Relaxed structures from a DFT study of Pt on Ru's site at the basal ⟨a⟩ edge dislocation in Ru (P63/mmc)

They can include metastable forms and reference structures, such as a clean host or a free molecule. Learned potentials proposed many of the starting structures, and made any amorphous part.

The defect in the dipole's cell (PtRu743), relaxed in PBEsol with the first 500 atoms held:
744
Lattice="41.8698 0 0 0.0729 25.5336 2.3305 0 0 9.3219" pbc="T T T"
Ru 9.901 5.577 0.554
Ru 4.471 1.298 0.74
Ru 15.733 1.311 0.733
Ru 7.262 1.406 0.698
Ru 10.095 1.443 0.69
Ru 12.938 1.419 0.696
Ru 4.173 5.471 0.749
Ru 16.022 5.474 0.738
Ru 7.103 5.578 0.681
Ru 13.245 5.621 0.669
Ru 26.88 0.746 0.822
Ru 29.653 0.678 0.839
Ru 32.44 0.684 0.839
Ru 35.215 0.752 0.82
Ru 24.102 0.865 0.804
Ru 37.989 0.869 0.803
Ru 21.319 1.009 0.784
Ru 40.768 1.008 0.784
Ru 1.676 1.15 0.764
Ru 18.534 1.159 0.763
Ru 29.698 4.915 0.788
Ru 32.416 4.92 0.789
Ru 26.981 4.971 0.786
Ru 35.134 4.976 0.785
Ru 24.264 5.072 0.781
Ru 37.849 5.077 0.781
Ru 21.541 5.201 0.775
Ru 40.57 5.202 0.775
Ru 1.43 5.335 0.768
Ru 18.815 5.339 0.767
Ru 8.628 3.496 1.405
Ru 11.547 3.532 1.365
Ru 0.19 3.17 1.537
Ru 20.036 3.173 1.536
Ru 2.963 3.311 1.514
Ru 17.249 3.324 1.504
Ru 5.788 3.47 1.456
Ru 14.428 3.473 1.461
Ru 36.436 7.144 1.549
Ru 38.963 11.541 1.546
Ru 28.304 2.821 1.577
Ru 31.051 2.791 1.58
Ru 33.801 2.825 1.576
Ru 25.554 2.906 1.566
Ru 36.548 2.911 1.566
Ru 22.799 3.031 1.552
Ru 39.3 3.033 1.553
Ru 39.115 7.257 1.551
Ru 20.35 7.39 1.56
Ru 41.782 7.389 1.557
Ru 2.553 7.53 1.575
Ru 17.712 7.539 1.58
Ru 5.15 7.698 1.622
Ru 15.136 7.723 1.636
Ru 41.578 11.687 1.561
Ru 2.316 11.837 1.58
Ru 17.971 11.848 1.583
Ru 4.92 11.984 1.602
Ru 15.368 11.998 1.605
Ru 7.533 12.089 1.621
Ru 10.146 12.115 1.636
Ru 12.755 12.094 1.623
Ru 41.43 16 1.55
Ru 2.19 16.139 1.56
Ru 4.835 16.262 1.568
Ru 7.493 16.35 1.574
Ru 15.468 16.273 1.569
Ru 10.153 16.38 1.577
Ru 12.812 16.356 1.575
Ru 7.663 7.888 1.708
Ru 12.62 7.874 1.74
Ru 10.159 7.818 1.769
Ru 11.422 5.6 2.842
Ru 8.68 5.588 2.918
Ru 8.665 1.425 3.028
Ru 11.523 1.447 3.008
Ru 14.332 1.374 3.049
Ru 5.598 5.536 3.048
Ru 25.491 0.802 3.143
Ru 36.601 0.806 3.144
Ru 22.711 0.936 3.125
Ru 39.378 0.937 3.123
Ru 0.287 1.079 3.105
Ru 19.927 1.083 3.104
Ru 3.072 1.224 3.084
Ru 17.135 1.235 3.081
Ru 5.876 1.366 3.051
Ru 31.057 4.91 3.119
Ru 33.775 4.941 3.117
Ru 25.622 5.018 3.114
Ru 36.492 5.023 3.114
Ru 22.904 5.135 3.109
Ru 39.209 5.138 3.109
Ru 0.062 5.268 3.103
Ru 20.179 5.269 3.102
Ru 2.804 5.402 3.094
Ru 17.424 5.408 3.087
Ru 14.637 5.551 3.055
Ru 39.031 9.393 3.096
Ru 41.662 9.532 3.106
Ru 2.405 9.682 3.123
Ru 17.877 9.694 3.126
Ru 41.514 13.845 3.095
Ru 2.259 13.991 3.11
Ru 4.883 14.128 3.126
Ru 15.413 14.139 3.127
Ru 7.516 14.218 3.138
Ru 12.781 14.225 3.141
Ru 10.149 14.255 3.145
Ru 41.309 18.143 3.099
Ru 2.106 18.274 3.105
Ru 18.208 18.285 3.106
Ru 4.784 18.389 3.108
Ru 15.529 18.399 3.109
Ru 7.47 18.469 3.11
Ru 10.157 18.503 3.111
Ru 12.845 18.476 3.11
Ru 38.25 22.219 3.148
Ru 41.029 22.362 3.119
Ru 1.918 22.499 3.104
Ru 18.419 22.509 3.104
Ru 4.67 22.621 3.091
Ru 15.664 22.633 3.09
Ru 7.418 22.709 3.08
Ru 10.166 22.745 3.076
Ru 12.916 22.717 3.08
Ru 28.269 0.706 3.165
Ru 31.045 0.668 3.172
Ru 33.83 0.711 3.159
Ru 4.992 9.849 3.151
Ru 15.295 9.866 3.158
Ru 7.577 9.971 3.202
Ru 10.145 9.992 3.228
Ru 12.716 9.982 3.209
Ru 10.095 3.496 3.707
Ru 12.965 3.523 3.729
Ru 4.374 3.387 3.818
Ru 15.847 3.402 3.819
Ru 7.219 3.535 3.766
Ru 6.004 24.78 3.836
Ru 14.339 24.794 3.835
Ru 8.776 24.852 3.818
Ru 11.563 24.857 3.816
Ru 29.679 2.797 3.911
Ru 32.426 2.8 3.909
Ru 26.929 2.857 3.902
Ru 35.174 2.863 3.902
Ru 24.178 2.965 3.89
Ru 37.924 2.969 3.89
Ru 21.42 3.101 3.875
Ru 40.679 3.101 3.876
Ru 1.574 3.241 3.858
Ru 18.645 3.248 3.851
Ru 35.094 7.098 3.878
Ru 37.776 7.198 3.88
Ru 21.679 7.32 3.885
Ru 40.451 7.322 3.884
Ru 1.236 7.458 3.894
Ru 19.028 7.463 3.896
Ru 3.858 7.61 3.922
Ru 16.419 7.627 3.931
Ru 40.271 11.614 3.884
Ru 1.012 11.762 3.901
Ru 3.618 11.914 3.922
Ru 16.671 11.926 3.925
Ru 6.225 12.043 3.942
Ru 14.065 12.057 3.946
Ru 40.121 15.926 3.873
Ru 0.873 16.07 3.886
Ru 3.511 16.205 3.895
Ru 16.792 16.215 3.895
Ru 6.163 16.311 3.901
Ru 14.141 16.321 3.902
Ru 8.823 16.374 3.906
Ru 11.482 16.376 3.906
Ru 39.795 20.197 3.889
Ru 0.649 20.329 3.881
Ru 3.369 20.455 3.876
Ru 16.955 20.466 3.876
Ru 6.086 20.557 3.871
Ru 8.803 20.618 3.868
Ru 11.521 20.618 3.868
Ru 14.239 20.567 3.871
Ru 36.747 24.236 3.919
Ru 39.541 24.381 3.892
Ru 0.451 24.524 3.873
Ru 19.899 24.53 3.872
Ru 3.228 24.663 3.855
Ru 17.116 24.674 3.852
Ru 6.408 7.809 3.983
Ru 13.884 7.835 4.021
Ru 8.841 12.116 3.961
Ru 11.449 12.112 3.962
Ru 8.9 7.882 4.086
Ru 11.399 7.853 4.086
Ru 10.269 5.571 5.209
Ru 13.051 5.58 5.301
Ru 21.319 1.009 5.445
Ru 40.768 1.008 5.445
Ru 1.677 1.151 5.426
Ru 18.533 1.158 5.423
Ru 4.471 1.296 5.399
Ru 15.732 1.314 5.398
Ru 7.263 1.408 5.362
Ru 10.099 1.441 5.35
Ru 12.938 1.415 5.354
Ru 29.699 4.918 5.45
Ru 32.417 4.917 5.449
Ru 26.981 4.971 5.446
Ru 35.133 4.976 5.447
Ru 24.264 5.072 5.442
Ru 37.85 5.078 5.442
Ru 21.542 5.2 5.436
Ru 40.57 5.203 5.437
Ru 1.424 5.335 5.429
Ru 18.805 5.34 5.428
Ru 4.2 5.466 5.408
Ru 16.055 5.485 5.403
Ru 6.974 5.611 5.356
Ru 37.711 9.328 5.423
Ru 40.349 9.462 5.431
Ru 1.101 9.605 5.444
Ru 19.177 9.613 5.447
Ru 40.21 13.77 5.416
Ru 0.951 13.918 5.433
Ru 3.57 14.062 5.449
Ru 39.986 18.074 5.423
Ru 0.77 18.21 5.434
Ru 3.444 18.335 5.437
Ru 16.87 18.346 5.438
Ru 6.126 18.435 5.439
Ru 14.188 18.442 5.44
Ru 8.813 18.493 5.441
Ru 11.502 18.498 5.441
Ru 0.54 22.431 5.442
Ru 19.799 22.439 5.442
Ru 3.295 22.563 5.428
Ru 17.041 22.574 5.428
Ru 6.044 22.671 5.416
Ru 8.793 22.734 5.408
Ru 11.54 22.739 5.406
Ru 14.29 22.681 5.415
Ru 26.879 0.745 5.482
Ru 29.655 0.68 5.501
Ru 32.442 0.682 5.499
Ru 35.215 0.753 5.481
Ru 24.102 0.865 5.465
Ru 37.99 0.869 5.463
Ru 3.703 9.761 5.466
Ru 16.585 9.782 5.469
Ru 6.28 9.925 5.505
Ru 14.003 9.938 5.516
Ru 16.725 14.076 5.45
Ru 6.198 14.183 5.463
Ru 8.833 14.246 5.474
Ru 14.098 14.19 5.466
Ru 11.465 14.251 5.474
Ru 39.644 22.291 5.46
Ru 8.864 9.995 5.552
Ru 11.425 9.997 5.553
Ru 8.654 3.524 6.037
Ru 5.778 3.46 6.131
Ru 11.563 3.492 6.06
Ru 14.411 3.491 6.104
Ru 10.173 24.868 6.145
Ru 28.303 2.821 6.237
Ru 31.052 2.791 6.241
Ru 33.8 2.825 6.238
Ru 25.555 2.905 6.227
Ru 36.549 2.911 6.227
Ru 22.8 3.03 6.213
Ru 39.301 3.033 6.214
Ru 0.189 3.17 6.199
Ru 20.034 3.174 6.195
Ru 2.968 3.313 6.171
Ru 17.253 3.323 6.17
Ru 36.436 7.144 6.209
Ru 39.115 7.258 6.212
Ru 20.35 7.39 6.219
Ru 41.782 7.389 6.219
Ru 2.556 7.528 6.234
Ru 17.717 7.541 6.242
Ru 38.963 11.541 6.207
Ru 41.578 11.687 6.222
Ru 2.316 11.837 6.241
Ru 17.971 11.849 6.244
Ru 41.43 15.999 6.211
Ru 2.19 16.139 6.221
Ru 4.835 16.262 6.229
Ru 7.493 16.349 6.235
Ru 15.468 16.273 6.23
Ru 10.152 16.38 6.238
Ru 12.812 16.356 6.235
Ru 38.414 20.13 6.224
Ru 41.158 20.264 6.215
Ru 2.01 20.394 6.209
Ru 18.316 20.404 6.209
Ru 4.727 20.509 6.204
Ru 15.597 20.52 6.204
Ru 7.445 20.594 6.2
Ru 10.162 20.626 6.198
Ru 12.879 20.6 6.2
Ru 38.146 24.308 6.234
Ru 21.291 24.456 6.213
Ru 40.931 24.453 6.213
Ru 1.84 24.595 6.194
Ru 18.507 24.604 6.193
Ru 4.617 24.726 6.174
Ru 15.727 24.736 6.174
Ru 7.388 24.823 6.159
Ru 12.949 24.831 6.153
Ru 5.148 7.696 6.282
Ru 15.139 7.734 6.302
Ru 4.92 11.984 6.263
Ru 15.369 11.998 6.266
Ru 7.533 12.088 6.28
Ru 10.145 12.115 6.297
Ru 12.755 12.094 6.286
Ru 35.341 24.166 6.268
Ru 10.139 7.82 6.431
Ru 7.669 7.877 6.381
Ru 12.633 7.89 6.387
Ru 8.727 5.606 7.514
Ru 11.46 5.591 7.553
Ru 3.073 1.223 7.745
Ru 17.135 1.237 7.741
Ru 5.872 1.363 7.715
Ru 8.673 1.441 7.674
Ru 11.529 1.432 7.689
Ru 14.325 1.382 7.705
Ru 5.578 5.539 7.727
Ru 14.614 5.551 7.693
Ru 7.418 22.709 7.742
Ru 10.167 22.744 7.737
Ru 12.915 22.716 7.74
Ru 28.265 0.705 7.822
Ru 31.051 0.667 7.833
Ru 33.826 0.711 7.824
Ru 25.493 0.8 7.807
Ru 36.601 0.808 7.803
Ru 22.712 0.935 7.785
Ru 39.378 0.937 7.785
Ru 0.286 1.079 7.766
Ru 19.926 1.083 7.765
Ru 31.057 4.91 7.78
Ru 33.775 4.941 7.779
Ru 25.622 5.018 7.775
Ru 36.492 5.023 7.775
Ru 22.904 5.135 7.77
Ru 39.209 5.138 7.77
Ru 0.06 5.268 7.764
Ru 20.178 5.269 7.763
Ru 2.807 5.401 7.752
Ru 17.427 5.41 7.752
Ru 39.031 9.393 7.757
Ru 41.662 9.532 7.768
Ru 2.405 9.682 7.783
Ru 17.878 9.694 7.788
Ru 4.992 9.846 7.812
Ru 15.296 9.871 7.82
Ru 41.515 13.844 7.756
Ru 2.259 13.991 7.771
Ru 4.883 14.127 7.786
Ru 15.413 14.14 7.789
Ru 7.516 14.219 7.8
Ru 12.781 14.225 7.801
Ru 10.149 14.255 7.806
Ru 41.309 18.143 7.761
Ru 2.105 18.275 7.767
Ru 18.207 18.285 7.767
Ru 4.785 18.389 7.769
Ru 15.53 18.399 7.77
Ru 7.469 18.47 7.771
Ru 10.158 18.503 7.772
Ru 12.845 18.476 7.771
Ru 38.255 22.221 7.804
Ru 41.028 22.362 7.781
Ru 1.919 22.499 7.765
Ru 18.419 22.508 7.765
Ru 4.671 22.622 7.751
Ru 15.664 22.633 7.752
Ru 7.572 9.978 7.861
Ru 10.147 9.992 7.889
Ru 12.711 9.979 7.872
Ru 7.233 3.523 8.403
Ru 10.09 3.501 8.373
Ru 12.978 3.547 8.415
Ru 21.419 3.101 8.536
Ru 40.678 3.101 8.538
Ru 1.576 3.241 8.517
Ru 18.647 3.249 8.515
Ru 4.365 3.387 8.488
Ru 15.836 3.402 8.469
Ru 35.094 7.1 8.539
Ru 37.776 7.197 8.541
Ru 21.679 7.32 8.545
Ru 40.451 7.322 8.545
Ru 40.271 11.614 8.545
Ru 40.12 15.926 8.534
Ru 0.873 16.071 8.547
Ru 39.789 20.197 8.549
Ru 0.649 20.33 8.542
Ru 3.37 20.455 8.537
Ru 16.956 20.466 8.537
Ru 6.086 20.557 8.532
Ru 8.803 20.615 8.529
Ru 11.521 20.622 8.529
Ru 14.238 20.566 8.532
Ru 0.45 24.524 8.534
Ru 19.899 24.531 8.533
Ru 3.229 24.663 8.515
Ru 17.116 24.675 8.513
Ru 6.003 24.781 8.498
Ru 8.778 24.85 8.479
Ru 14.338 24.793 8.495
Ru 11.565 24.858 8.479
Ru 29.678 2.797 8.571
Ru 32.425 2.8 8.572
Ru 26.929 2.857 8.563
Ru 35.175 2.863 8.563
Ru 24.178 2.964 8.551
Ru 37.923 2.969 8.551
Ru 1.237 7.458 8.554
Ru 19.03 7.463 8.559
Ru 3.858 7.607 8.583
Ru 16.42 7.631 8.595
Ru 1.012 11.762 8.562
Ru 3.618 11.912 8.583
Ru 16.671 11.928 8.587
Ru 6.224 12.047 8.604
Ru 8.841 12.112 8.62
Ru 11.449 12.118 8.625
Ru 14.064 12.053 8.607
Ru 3.511 16.204 8.556
Ru 16.792 16.216 8.557
Ru 6.163 16.312 8.562
Ru 14.141 16.32 8.564
Ru 8.823 16.373 8.567
Ru 11.483 16.377 8.567
Ru 36.747 24.234 8.578
Ru 39.541 24.382 8.554
Ru 6.411 7.811 8.66
Ru 13.888 7.837 8.66
Ru 8.905 7.877 8.739
Ru 11.405 7.865 8.753
Ru 37.71 9.328 10.084
Ru 40.349 9.461 10.092
Ru 1.102 9.605 10.105
Ru 19.177 9.613 10.107
Ru 3.701 9.763 10.126
Ru 16.581 9.779 10.133
Ru 40.21 13.77 10.077
Ru 0.951 13.918 10.094
Ru 3.57 14.063 10.11
Ru 16.725 14.075 10.112
Ru 6.198 14.181 10.124
Ru 8.833 14.248 10.134
Ru 11.465 14.249 10.136
Ru 14.098 14.192 10.126
Ru 39.985 18.074 10.086
Ru 0.77 18.21 10.094
Ru 3.444 18.335 10.098
Ru 16.87 18.346 10.099
Ru 6.126 18.434 10.101
Ru 14.188 18.444 10.101
Ru 8.813 18.495 10.102
Ru 11.502 18.497 10.102
Ru 39.642 22.291 10.123
Ru 0.54 22.431 10.102
Ru 19.8 22.439 10.104
Ru 3.295 22.563 10.089
Ru 17.041 22.575 10.089
Ru 6.044 22.671 10.077
Ru 8.793 22.735 10.068
Ru 11.541 22.739 10.069
Ru 14.289 22.68 10.076
Ru 6.283 9.923 10.167
Ru 14.004 9.938 10.177
Ru 8.863 10.001 10.21
Ru 11.424 9.991 10.218
Ru 4.617 24.724 10.837
Ru 15.725 24.739 10.833
Ru 7.392 24.823 10.816
Ru 12.953 24.833 10.817
Ru 10.167 24.869 10.807
Ru 38.411 20.131 10.888
Ru 41.159 20.264 10.876
Ru 2.01 20.394 10.87
Ru 18.316 20.404 10.87
Ru 4.728 20.509 10.865
Ru 15.597 20.52 10.865
Ru 7.445 20.593 10.861
Ru 10.162 20.626 10.859
Ru 12.88 20.6 10.861
Ru 35.346 24.169 10.926
Ru 38.145 24.309 10.896
Ru 21.292 24.456 10.874
Ru 40.932 24.453 10.874
Ru 1.84 24.595 10.855
Ru 18.506 24.604 10.854
Ru 31.09 15.549 1.419
Pt 28.515 15.558 1.444
Ru 31.063 7.03 1.546
Ru 25.691 7.136 1.548
Ru 28.376 7.06 1.547
Ru 33.751 7.064 1.547
Ru 28.44 11.307 1.516
Ru 31.076 11.279 1.509
Ru 33.706 11.315 1.516
Ru 25.806 11.395 1.528
Ru 36.339 11.405 1.531
Ru 23.186 11.536 1.545
Ru 33.649 15.555 1.452
Ru 25.915 15.668 1.492
Ru 36.235 15.685 1.504
Ru 23.349 15.845 1.529
Ru 38.818 15.849 1.534
Ru 20.735 16.004 1.549
Ru 23.013 7.253 1.551
Ru 20.575 11.691 1.562
Ru 18.112 16.149 1.561
Ru 31.089 17.71 2.887
Ru 33.558 17.66 2.931
Ru 28.467 13.413 3.045
Ru 31.079 13.419 3.021
Ru 33.69 13.445 3.036
Ru 28.588 17.686 2.951
Ru 26.074 17.797 3.015
Ru 36.077 17.833 3.033
Ru 28.34 4.936 3.118
Ru 28.409 9.178 3.083
Ru 31.069 9.157 3.079
Ru 33.728 9.184 3.082
Ru 25.752 9.265 3.088
Ru 36.386 9.27 3.088
Ru 23.109 9.388 3.096
Ru 20.483 9.534 3.108
Ru 25.852 13.537 3.051
Ru 36.302 13.548 3.053
Ru 23.249 13.689 3.073
Ru 38.906 13.694 3.076
Ru 20.645 13.848 3.094
Ru 18.035 14.001 3.112
Ru 23.502 17.999 3.077
Ru 38.667 18.003 3.083
Ru 20.87 18.148 3.098
Ru 23.965 22.216 3.148
Ru 21.184 22.365 3.122
Ru 26.805 22.048 3.214
Ru 35.438 22.072 3.189
Ru 32.563 22.012 3.285
Ru 29.658 22.05 3.262
Ru 29.758 11.284 3.845
Ru 32.389 11.29 3.842
Ru 29.801 15.543 3.776
Ru 32.361 15.543 3.759
Ru 27.213 15.601 3.814
Ru 34.943 15.608 3.809
Ru 24.634 15.757 3.845
Ru 29.718 7.036 3.877
Ru 32.406 7.041 3.877
Ru 27.033 7.093 3.878
Ru 24.351 7.192 3.88
Ru 27.122 11.344 3.855
Ru 35.024 11.35 3.854
Ru 24.495 11.463 3.867
Ru 37.652 11.47 3.868
Ru 21.88 11.613 3.884
Ru 19.273 11.769 3.903
Ru 37.521 15.769 3.851
Ru 22.044 15.926 3.87
Ru 19.427 16.078 3.887
Ru 25.164 20.053 3.914
Ru 37.017 20.066 3.911
Ru 22.413 20.2 3.889
Ru 19.677 20.338 3.882
Ru 25.485 24.225 3.92
Ru 22.684 24.381 3.895
Ru 34.237 19.923 3.968
Ru 28.167 19.964 4.01
Ru 28.278 24.124 3.965
Ru 31.119 24.096 3.97
Ru 33.954 24.125 3.957
Ru 30.957 19.966 4.111
Ru 29.831 17.682 5.233
Ru 32.329 17.659 5.222
Ru 27.342 17.712 5.288
Ru 34.819 17.719 5.33
Ru 27.08 9.215 5.416
Ru 29.739 9.159 5.412
Ru 32.399 9.161 5.411
Ru 35.058 9.222 5.416
Ru 24.429 9.323 5.422
Ru 21.794 9.46 5.431
Ru 29.774 13.423 5.356
Ru 32.381 13.419 5.354
Ru 27.156 13.478 5.372
Ru 34.998 13.49 5.374
Ru 24.552 13.613 5.392
Ru 37.605 13.617 5.395
Ru 21.949 13.77 5.414
Ru 19.341 13.926 5.434
Ru 24.804 17.912 5.387
Ru 37.365 17.921 5.394
Ru 22.194 18.075 5.421
Ru 19.541 18.218 5.433
Ru 25.369 22.137 5.499
Ru 36.842 22.144 5.502
Ru 22.573 22.291 5.466
Ru 28.252 22.019 5.591
Ru 31.119 22.041 5.612
Ru 33.996 21.998 5.556
Ru 31.076 15.545 6.086
Ru 28.506 15.556 6.103
Ru 33.646 15.562 6.112
Ru 31.063 7.032 6.207
Ru 25.691 7.138 6.209
Ru 28.375 7.06 6.208
Ru 33.75 7.065 6.208
Ru 23.013 7.253 6.212
Ru 28.44 11.312 6.177
Ru 31.073 11.28 6.172
Ru 33.707 11.316 6.178
Ru 25.808 11.398 6.19
Ru 36.339 11.404 6.191
Ru 23.186 11.537 6.205
Ru 20.576 11.691 6.223
Ru 25.933 15.674 6.159
Ru 36.232 15.681 6.164
Ru 23.346 15.844 6.191
Ru 38.818 15.849 6.194
Ru 20.739 16.004 6.21
Ru 18.111 16.149 6.222
Ru 23.793 20.131 6.23
Ru 21.04 20.269 6.215
Ru 24.082 24.305 6.237
Ru 26.578 19.989 6.263
Ru 35.617 19.995 6.273
Ru 29.694 24.092 6.311
Ru 32.551 24.11 6.291
Ru 26.885 24.164 6.269
Ru 32.52 19.948 6.412
Ru 29.78 19.938 6.474
Ru 31.071 17.72 7.541
Ru 33.567 17.646 7.604
Ru 28.603 17.665 7.565
Ru 28.409 9.182 7.743
Ru 31.068 9.155 7.741
Ru 33.728 9.184 7.744
Ru 25.753 9.264 7.749
Ru 36.386 9.271 7.749
Ru 28.466 13.443 7.693
Ru 31.076 13.42 7.679
Ru 33.69 13.446 7.694
Ru 25.852 13.539 7.71
Ru 36.303 13.548 7.714
Ru 23.25 13.691 7.734
Ru 38.907 13.694 7.737
Ru 26.085 17.819 7.686
Ru 36.077 17.829 7.692
Ru 23.507 17.999 7.737
Ru 38.67 18.001 7.742
Ru 28.34 4.937 7.778
Ru 23.109 9.389 7.757
Ru 20.483 9.535 7.768
Ru 20.646 13.848 7.755
Ru 18.034 14.002 7.773
Ru 20.87 18.149 7.759
Ru 23.967 22.216 7.813
Ru 21.182 22.366 7.782
Ru 32.586 22.043 7.916
Ru 26.787 22.067 7.856
Ru 35.427 22.061 7.864
Ru 29.672 22.007 7.955
Ru 32.361 15.536 8.428
Ru 27.211 15.606 8.449
Ru 29.805 15.551 8.406
Ru 29.719 7.037 8.538
Ru 32.407 7.039 8.538
Ru 27.032 7.091 8.539
Ru 24.351 7.192 8.541
Ru 27.122 11.345 8.511
Ru 29.759 11.286 8.5
Ru 32.39 11.289 8.504
Ru 35.024 11.352 8.514
Ru 24.494 11.465 8.528
Ru 37.652 11.469 8.529
Ru 21.88 11.613 8.544
Ru 34.941 15.609 8.469
Ru 24.64 15.761 8.508
Ru 37.523 15.767 8.513
Ru 22.045 15.927 8.532
Ru 19.428 16.078 8.547
Ru 19.678 20.338 8.543
Ru 19.273 11.769 8.564
Ru 27.972 19.92 8.638
Ru 34.104 19.957 8.644
Ru 25.193 20.066 8.576
Ru 37.044 20.061 8.57
Ru 22.404 20.2 8.551
Ru 28.28 24.119 8.623
Ru 31.122 24.094 8.629
Ru 33.956 24.129 8.622
Ru 25.483 24.231 8.584
Ru 22.684 24.38 8.555
Ru 31.307 19.951 8.774
Ru 29.837 17.728 9.854
Ru 32.325 17.665 9.898
Ru 29.781 13.391 10.008
Ru 32.383 13.423 10.019
Ru 27.152 13.454 10.026
Ru 34.999 13.486 10.035
Ru 27.345 17.738 9.98
Ru 34.818 17.719 9.975
Ru 24.806 17.911 10.042
Ru 27.08 9.215 10.076
Ru 29.739 9.159 10.072
Ru 32.398 9.162 10.072
Ru 35.058 9.221 10.077
Ru 24.429 9.322 10.083
Ru 21.793 9.46 10.092
Ru 24.549 13.607 10.053
Ru 37.605 13.619 10.056
Ru 21.948 13.77 10.076
Ru 19.341 13.925 10.094
Ru 37.366 17.924 10.055
Ru 22.192 18.076 10.082
Ru 19.541 18.218 10.094
Ru 22.57 22.291 10.124
Ru 28.236 21.99 10.226
Ru 33.981 22.011 10.24
Ru 25.379 22.14 10.17
Ru 36.852 22.144 10.154
Ru 31.129 22.039 10.268
Ru 26.585 19.988 10.946
Ru 35.636 19.994 10.915
Ru 23.791 20.129 10.887
Ru 21.04 20.27 10.877
Ru 26.892 24.157 10.934
Ru 24.081 24.303 10.899
Ru 29.687 24.105 10.952
Ru 32.545 24.095 10.968
Ru 32.49 19.932 11.13
Ru 29.766 19.954 11.095
